Relaxed crystal structures

Ca2Sn3O8 (C2/m), relaxed in r2SCAN+rVV10:
{"group": "C2/m", "cell": {"a": 11.317, "b": 6.334, "c": 5.321, "beta": 110.71}, "sites": [["Ca", "4i", 0.2801, 0, 0.8451], ["Sn", "2a", 0, 0, 0], ["Sn", "4h", 0, 0.2619, 0.5], ["O", "4i", 0.1019, 0, 0.4144], ["O", "4i", 0.3911, 0, 0.5572], ["O", "8j", 0.1092, 0.2209, 0.898]]}

BaSn3O4 (P21/c), relaxed in r2SCAN+rVV10:
{"group": "P2_1/c", "cell": {"a": 9.245, "b": 12.734, "c": 5.704, "beta": 80.85}, "sites": [["Ba", "4e", 0.0034, 0.1103, 0.2254], ["Sn", "4e", 0.2869, 0.1786, 0.6054], ["Sn", "4e", 0.3651, 0.674, 0.3652], ["Sn", "4e", 0.3336, 0.9535, 0.3366], ["O", "4e", 0.1705, 0.0421, 0.5353], ["O", "4e", 0.1558, 0.2668, 0.4065], ["O", "4e", 0.2065, 0.5796, 0.5691], ["O", "4e", 0.2607, 0.8136, 0.5506]]}

TiSnO4 (Cmmm), relaxed in r2SCAN+rVV10:
{"group": "Cmmm", "cell": {"a": 6.601, "b": 6.623, "c": 3.068}, "sites": [["Ti", "2a", 0, 0, 0], ["Sn", "2c", 0.5, 0, 0.5], ["O", "4g", 0.2966, 0, 0], ["O", "4j", 0, 0.1873, 0.5]]}

TiSnO4 (P-421m), relaxed in r2SCAN+rVV10:
{"group": "P-42_1m", "cell": {"a": 4.658, "c": 6.184}, "sites": [["Ti", "2c", 0, 0.5, 0.1173], ["Sn", "2c", 0, 0.5, 0.6283], ["O", "4e", 0.3005, 0.8005, 0.1126], ["O", "4e", 0.3087, 0.8087, 0.6353]]}

MgSnO3 (R-3), relaxed in r2SCAN+rVV10:
{"group": "R-3", "cell": {"a": 5.255, "c": 14.045}, "sites": [["Mg", "6c", 0, 0, 0.1435], ["Sn", "6c", 0, 0, 0.3527], ["O", "18f", 0.0049, 0.3027, 0.2511]]}
